Relaxed surfaces of GeAlP (P3m1)

Miller indices refer to the conventional cell with roughly a = 3.9 Å, c = 9.7 Å. A slab's termination, or an adsorbate's site, needn't be the most stable one. Unless it was free, the lattice is the bulk crystal's, which may come from another functional.

A (01-14) slab (12 Al, 12 Ge and 12 P atoms), relaxed in r2SCAN with the first 12 atoms held:
36
Lattice="3.9201 0 0 0 16.6538 0 0 0 23.8602" pbc="T T F"
Al 1.96 8.403 10.891
P 0 9.782 10.903
Al 1.96 13.919 10.941
Ge 1.96 2.771 11.004
Ge 0 4.191 10.96
P 0 15.287 10.969
Al 0 0.033 12.907
P 1.96 1.402 12.934
Ge 1.96 6.959 12.925
Al 0 11.172 12.856
P 1.96 12.55 12.869
Ge 0 5.54 12.97
Ge 0 15.413 6.684
P 0 4.415 6.843
P 0 9.92 6.894
Al 1.96 3.293 7.41
Al 1.96 8.811 7.478
Ge 1.96 14.211 7.475
Al 0 5.637 8.869
P 1.96 7.005 8.948
Al 0 11.118 8.919
Ge 1.96 1.376 8.974
P 1.96 12.497 9.03
Ge 0 16.581 8.959
P 0 15.244 14.831
Al 1.96 2.773 14.924
P 0 4.135 14.896
Al 1.96 13.857 14.855
Ge 1.96 8.317 14.988
Ge 0 9.861 15.002
Al 0 0.406 16.285
Al 0 5.979 16.352
Ge 1.96 11.981 16.523
P 1.96 1.49 16.904
P 1.96 7.049 17
Ge 0 10.694 17.419

A (11-20) slab (12 Al, 12 Ge and 12 P atoms), relaxed in r2SCAN:
36
Lattice="6.7897 0 0 0 9.641 0 0 0 23.7201" pbc="T T F"
Ge 2.434 0.732 6.522
P 4.546 4.153 6.848
P 0.041 7.297 6.853
Ge 0.286 9.546 7.334
Al 2.522 3.118 7.409
Al 4.777 6.352 7.459
Ge 3.252 0.059 8.808
Ge 5.534 0.937 8.877
Al 5.573 3.432 8.853
P 1.057 4.181 8.939
Al 1.065 6.548 8.857
P 3.305 7.342 8.98
Ge 2.184 0.909 10.842
P 6.72 7.319 10.841
Ge 6.696 0.045 10.877
Al 2.191 3.415 10.912
P 4.462 4.191 10.863
Al 4.452 6.559 10.932
Ge 3.301 0.045 12.844
Al 5.586 3.415 12.808
Al 1.057 6.559 12.788
Ge 5.579 0.909 12.879
P 1.067 4.191 12.857
P 3.325 7.319 12.879
P 6.7 7.342 14.741
Ge 2.139 0.937 14.844
P 4.452 4.181 14.781
Ge 6.647 0.059 14.912
Al 2.178 3.432 14.867
Al 4.459 6.548 14.863
Al 5.916 3.118 16.311
Al 1.382 6.352 16.261
Ge 3.681 9.546 16.387
P 1.151 4.153 16.872
P 3.435 7.297 16.867
Ge 5.829 0.732 17.198

A (11-22) slab (12 Al, 12 Ge and 12 P atoms), relaxed in r2SCAN with the first 14 atoms held:
36
Lattice="6.7897 0 0 0 10.4075 0 0 0 24.4754" pbc="T T F"
P 3.395 6.006 10.253
Al 2.263 1.635 10.591
P 4.526 2.365 10.888
Ge 3.395 8.198 11.144
Ge 5.658 8.992 11.467
Al 4.526 4.554 11.778
P 0 5.268 12.068
Al 5.658 0.897 12.407
P 1.132 1.626 12.704
Ge 0 7.46 12.96
Ge 2.263 8.254 13.283
Al 1.132 3.816 13.594
P 3.395 4.529 13.884
Al 2.263 0.158 14.223
P 4.725 3.739 7.11
Ge 3.087 10.26 7.297
Al 2.951 2.365 7.66
Ge 5.293 0.071 8.186
P 0.073 6.699 8.26
Al 4.848 5.592 8.444
Al 5.801 2.421 8.757
P 1.23 3.143 9.091
Ge 6.734 8.797 9.274
Ge 2.205 9.743 9.603
Al 1.12 5.365 9.9
P 4.514 0.95 14.552
Ge 3.314 6.648 14.903
Ge 5.671 7.483 15.201
Al 4.399 3.154 15.497
Al 6.036 9.925 15.603
P 6.678 3.84 15.664
Ge 0.502 5.984 16.304
P 1.31 0.103 16.431
Al 1.442 2.399 16.641
Ge 2.716 5.95 17.376
P 3.219 3.575 17.482

A (01-13) slab (10 Al, 10 Ge and 10 P atoms), relaxed in r2SCAN with the first 10 atoms held:
30
Lattice="3.9201 0 0 -1.96 14.0241 0 0 0 25.0676" pbc="T T F"
Ge 1.96 2.469 10.951
Ge 0 3.881 11.106
Al 1.96 8.062 11.628
P 0 9.425 11.834
Al 1.96 13.515 12.451
P 1.96 0.843 12.67
Ge 0 4.935 13.285
Ge 1.96 6.346 13.44
Al 0 10.527 13.961
P 1.96 11.89 14.167
P 0 4.692 7.06
Al 1.96 3.502 7.468
P 0 10.143 7.887
Al 1.96 8.962 8.304
Ge 1.96 13.984 8.62
Ge 1.96 1.353 8.7
Al 0 5.615 9.239
P 1.96 6.96 9.504
Al 0 11.042 10.069
P 1.96 12.4 10.353
Al 1.96 1.89 14.853
P 0 3.265 14.966
Ge 1.96 7.355 15.69
Ge 0 8.844 15.818
Al 1.96 13.282 16.143
P 1.96 0.431 16.651
Al 0 4.833 16.705
P 1.96 5.819 17.497
Ge 1.96 11.101 17.52
Ge 0 9.842 18.118

A (11-21) slab (12 Al, 12 Ge and 12 P atoms), relaxed in r2SCAN with the first 14 atoms held:
36
Lattice="6.7897 0 0 3.3949 9.8382 0 0 0 25.2736" pbc="T T F"
Ge 3.395 9.063 10.631
Ge 2.263 0.065 10.801
Al 2.263 2.51 11.299
P 4.526 3.282 11.456
Al 4.526 5.599 11.926
P 6.79 6.353 12.08
Ge 6.79 8.672 12.551
Ge 9.053 9.513 12.722
Al 5.658 2.12 13.219
P 1.132 2.892 13.376
Al 7.921 5.208 13.847
P 3.395 5.963 14.001
Ge 3.395 8.282 14.472
Ge 5.658 9.122 14.643
Ge 1.441 0.614 7.468
P 4.478 3.896 7.494
Al 2.425 2.905 8.008
P 6.844 6.98 8.076
Al 4.781 5.975 8.463
Ge 6.757 9.273 8.584
Ge 5.796 0.444 8.759
Al 5.586 2.879 9.338
P 7.809 3.727 9.656
Al 7.868 6.053 9.969
P 3.362 6.744 10.173
Al 2.232 1.726 15.179
P 4.506 2.517 15.267
Al 4.551 4.826 15.795
P 6.802 5.606 15.896
Ge 6.596 7.876 16.544
Al 6.008 1.325 16.606
Ge 9.045 8.693 16.698
Al 1.554 4.375 17.154
P 1.282 2.081 17.333
P 3.599 5.205 17.886
Ge 4.113 7.525 17.972

A (01-12) slab (10 Al, 10 Ge and 10 P atoms), relaxed in r2SCAN with the first 11 atoms held:
30
Lattice="3.9201 0 0 0 11.7919 0 0 0 27.3906" pbc="T T F"
Ge 0 3.312 11.173
Al 0 10.535 11.622
P 1.96 0.025 12.104
Al 1.96 7.307 12.511
P 0 8.603 12.983
Ge 0 3.914 13.517
Ge 1.96 5.267 13.948
Al 1.96 0.698 14.397
P 0 1.979 14.879
Al 0 9.262 15.287
P 1.96 10.558 15.759
P 0 4.899 7.363
Ge 0 11.72 7.502
Al 1.96 3.613 7.566
Ge 1.96 1.253 8.311
Al 1.96 8.699 9.349
P 0 9.96 9.265
Al 0 5.324 9.661
P 1.96 6.59 10.239
Ge 1.96 1.93 10.673
Ge 1.96 5.843 16.327
Ge 0 7.24 16.787
Al 0 2.482 17.229
P 1.96 3.827 17.592
Al 1.96 11.393 18.012
P 0 0.701 18.707
Ge 1.96 9.09 19.187
Ge 0 7.689 19.294
Al 1.96 4.963 19.614
P 0 5.747 20.623
